Relaxed point defects in Sc3Ni2Zn (Fd-3m)

Each is one defect in a periodic cell, named by the atoms that it adds and removes. Nearby atoms may have rearranged, and its site needn't be the most stable one. Unless it was free, the lattice is the bulk crystal's, which may come from another functional.

One interstitial H atom (HNi16Sc24Zn8), relaxed in r2SCAN with the lattice free:
49
Lattice="-5.8344 0 5.8344 5.8344 0 5.8344 0 11.6629 0" pbc="T T T"
Sc -0.844 1.473 1.434
Sc -1.451 4.389 2.049
Ni 0.516 6.355 2.385
Zn 0.008 8.76 2.892
Ni -2.405 9.27 3.397
Ni -0.497 11.172 3.397
Sc 1.467 1.473 3.745
Sc -1.451 2.085 4.352
Sc -3.753 4.389 4.352
Sc 0.851 4.389 4.352
Sc -1.451 6.694 4.352
Sc 2.069 10.221 4.352
Sc -4.369 1.473 4.958
Sc 1.467 7.306 4.958
Ni 3.431 5.346 5.304
Ni -0.497 9.27 5.306
Ni -2.405 11.172 5.306
Zn 0.008 0.019 5.811
Zn 2.924 2.934 5.811
Zn -2.91 8.76 5.811
Ni 2.419 0.52 6.316
Ni 0.516 2.424 6.318
Ni -3.418 6.355 6.318
Ni -5.321 8.259 6.316
Sc -1.451 4.389 6.654
Sc 4.383 10.221 6.667
Sc -2.058 1.473 7.269
Sc -4.368 3.778 7.269
Sc 1.466 5.001 7.269
Sc -0.844 7.306 7.269
Sc 3.777 7.306 7.268
Sc 1.466 9.621 7.269
Sc -4.368 10.821 7.269
Sc -1.451 10.221 7.871
Ni 0.513 0.52 8.222
Ni 2.417 2.424 8.219
Ni -3.415 8.259 8.222
Zn 2.924 0.019 8.727
Zn 0.009 2.934 8.727
Zn -2.91 5.845 8.727
Ni -2.403 3.433 9.234
Ni -0.499 5.346 9.234
Sc 1.466 7.306 9.579
Sc -1.451 0.872 10.186
Sc -1.451 7.907 10.186
H -1.451 10.221 10.186
Sc 0.864 10.221 10.186
Ni -0.499 3.433 11.138
Zn 0.009 5.845 11.645
